Relaxed surfaces of Cd2GeO4 (Pnma)

Miller indices refer to the conventional cell with roughly a = 11.1 Å, b = 6.6 Å, c = 5.2 Å. A slab's termination, or an adsorbate's site, needn't be the most stable one. Unless it was free, the lattice is the bulk crystal's, which may come from another functional.

A (100) slab with CO added as an adsorbate (CCd8Ge4O17), relaxed in r2SCAN with the first 19 atoms held:
30
Lattice="5.22 0 0 0 6.5967 0 0 0 24.8807" pbc="T T F"
Cd 4.859 4.948 6.409
O 4.12 0.254 6.505
O 4.12 3.045 6.505
Ge 4.886 1.649 7.251
O 1.38 1.649 7.423
O 1.186 4.948 7.948
Cd 2.602 0.053 8.404
Cd 2.602 3.245 8.404
O 4.113 1.649 8.886
O 3.868 4.948 9.415
Ge 0.383 4.948 9.569
O 1.169 3.557 10.314
O 1.169 6.338 10.314
Cd 0.08 1.649 10.817
Cd 2.69 4.948 11.564
O 3.779 0.259 12.067
O 3.779 3.039 12.067
Ge 2.993 1.649 12.812
O 1.258 1.649 12.966
O 1.51 4.946 13.507
Cd 0.004 3.351 13.978
Cd 0.004 6.545 13.978
O 3.813 1.65 14.422
O 3.988 4.948 14.999
Ge 2.265 4.947 15.149
O 1.515 3.523 15.873
O 1.514 6.372 15.871
Cd 2.417 1.649 16.074
C 4.298 1.615 17.701
O 0.035 1.59 18.285

A (100) slab with H2O added as an adsorbate (Cd8Ge4H2O17), relaxed in r2SCAN with the first 19 atoms held:
31
Lattice="5.22 0 0 0 6.5967 0 0 0 24.8807" pbc="T T F"
Cd 4.859 4.948 6.409
O 4.12 0.254 6.505
O 4.12 3.045 6.505
Ge 4.886 1.649 7.251
O 1.38 1.649 7.423
O 1.186 4.948 7.948
Cd 2.602 0.053 8.404
Cd 2.602 3.245 8.404
O 4.113 1.649 8.886
O 3.868 4.948 9.415
Ge 0.383 4.948 9.569
O 1.169 3.557 10.314
O 1.169 6.338 10.314
Cd 0.08 1.649 10.817
Cd 2.69 4.948 11.564
O 3.779 0.259 12.067
O 3.779 3.039 12.067
Ge 2.993 1.649 12.812
O 1.258 1.649 12.966
O 1.537 4.948 13.586
Cd 0.03 3.35 13.982
Cd 0.029 6.546 13.985
O 3.844 1.65 14.39
O 4.015 4.947 15.052
Ge 2.287 4.95 15.239
O 1.59 3.47 15.938
O 1.592 6.432 15.937
Cd 2.72 1.653 16.223
H 0.13 0.878 16.873
H 0.134 2.44 16.867
O 4.849 1.661 17.183
